Relaxed crystal structures

Li2NiHfO4 (P2/c), relaxed in r2SCAN+U:
{"group": "P2/c", "cell": {"a": 5.27, "b": 5.921, "c": 5.361, "beta": 112.5}, "sites": [["Ni", "2e", 0, 0.1179, 0.25], ["Hf", "2f", 0.5, 0.3561, 0.25], ["Li", "2e", 0, 0.6392, 0.25], ["Li", "2f", 0.5, 0.8755, 0.25], ["O", "4g", 0.7602, 0.1226, 0.4878], ["O", "4g", 0.2676, 0.3812, 0.4895]]}

Na2NiHfO4 (P2/c), relaxed in r2SCAN+U:
{"group": "P2/c", "cell": {"a": 5.69, "b": 6.206, "c": 5.383, "beta": 107.85}, "sites": [["Ni", "2e", 0, 0.1239, 0.25], ["Hf", "2e", 0, 0.6436, 0.25], ["Na", "2f", 0.5, 0.3644, 0.25], ["Na", "2f", 0.5, 0.8872, 0.25], ["O", "4g", 0.7902, 0.1254, 0.5159], ["O", "4g", 0.7923, 0.6152, 0.5099]]}

Cd2NiMnO4 (P2/c), relaxed in r2SCAN+U:
{"group": "P2/c", "cell": {"a": 5.572, "b": 6.362, "c": 5.504, "beta": 109.26}, "sites": [["Ni", "2e", 0, 0.1217, 0.25], ["Mn", "2e", 0, 0.6285, 0.25], ["Cd", "2f", 0.5, 0.3723, 0.25], ["Cd", "2f", 0.5, 0.8772, 0.25], ["O", "4g", 0.7803, 0.1187, 0.5033], ["O", "4g", 0.7706, 0.6311, 0.5142]]}

Na2CeNiO4 (P4122), relaxed in r2SCAN+U:
{"group": "P4_122", "cell": {"a": 6.551, "c": 9.239}, "sites": [["Ni", "4a", 0, 0.2308, 0], ["Ce", "4b", 0.5, 0.2178, 0], ["Na", "4a", 0, 0.7626, 0], ["Na", "4b", 0.5, 0.7414, 0], ["O", "8d", 0.9892, 0.2392, 0.2308], ["O", "8d", 0.5331, 0.2476, 0.2434]]}

Na2PbNiO4 (C2/c), relaxed in r2SCAN+U:
{"group": "C2/c", "cell": {"a": 6.468, "b": 12.797, "c": 5.686, "beta": 126.74}, "sites": [["Pb", "4e", 0, 0.0657, 0.25], ["Ni", "4e", 0, 0.3066, 0.25], ["Na", "4e", 0, 0.5706, 0.25], ["Na", "4e", 0, 0.8031, 0.25], ["O", "8f", 0.2342, 0.0606, 0.7254], ["O", "8f", 0.251, 0.31, 0.7037]]}

Sr2CuNiO4 (Amm2), relaxed in r2SCAN+U:
{"group": "Amm2", "cell": {"a": 3.979, "b": 3.576, "c": 16.187}, "sites": [["Sr", "2a", 0, 0, 0.332], ["Sr", "2b", 0.5, 0, 0.6675], ["Cu", "2a", 0, 0, 0.0616], ["Ni", "2b", 0.5, 0, 0.9387], ["O", "2a", 0, 0, 0.1791], ["O", "2a", 0, 0, 0.9452], ["O", "2b", 0.5, 0, 0.8214], ["O", "2b", 0.5, 0, 0.0563]]}

Na2PbNiO4 (C2/c), relaxed in r2SCAN:
{"group": "C2/c", "cell": {"a": 6.459, "b": 12.785, "c": 5.685, "beta": 126.77}, "sites": [["Pb", "4e", 0, 0.0655, 0.25], ["Ni", "4e", 0, 0.3065, 0.25], ["Na", "4e", 0, 0.5707, 0.25], ["Na", "4e", 0, 0.8031, 0.25], ["O", "8f", 0.2355, 0.0611, 0.7264], ["O", "8f", 0.2507, 0.3092, 0.7018]]}

Na2PbNiO4 (Pbcm), relaxed in r2SCAN+U:
{"group": "Pbcm", "cell": {"a": 6.332, "b": 5.517, "c": 10.989}, "sites": [["Ni", "4c", 0.12, 0.25, 0], ["Pb", "4c", 0.6385, 0.25, 0], ["Na", "4d", 0.1135, 0.9203, 0.25], ["Na", "4d", 0.6394, 0.9126, 0.25], ["O", "8e", 0.1178, 0.5784, 0.1036], ["O", "8e", 0.6269, 0.5913, 0.1064]]}

Na2PbNiO4 (C2/c), relaxed in r2SCAN+U:
{"group": "C2/c", "cell": {"a": 11.433, "b": 6.353, "c": 5.531, "beta": 109.09}, "sites": [["Ni", "4e", 0, 0.12, 0.25], ["Pb", "4e", 0, 0.6383, 0.25], ["Na", "8f", 0.2536, 0.3761, 0.2567], ["O", "8f", 0.8945, 0.1189, 0.5072], ["O", "8f", 0.8924, 0.6267, 0.5195]]}
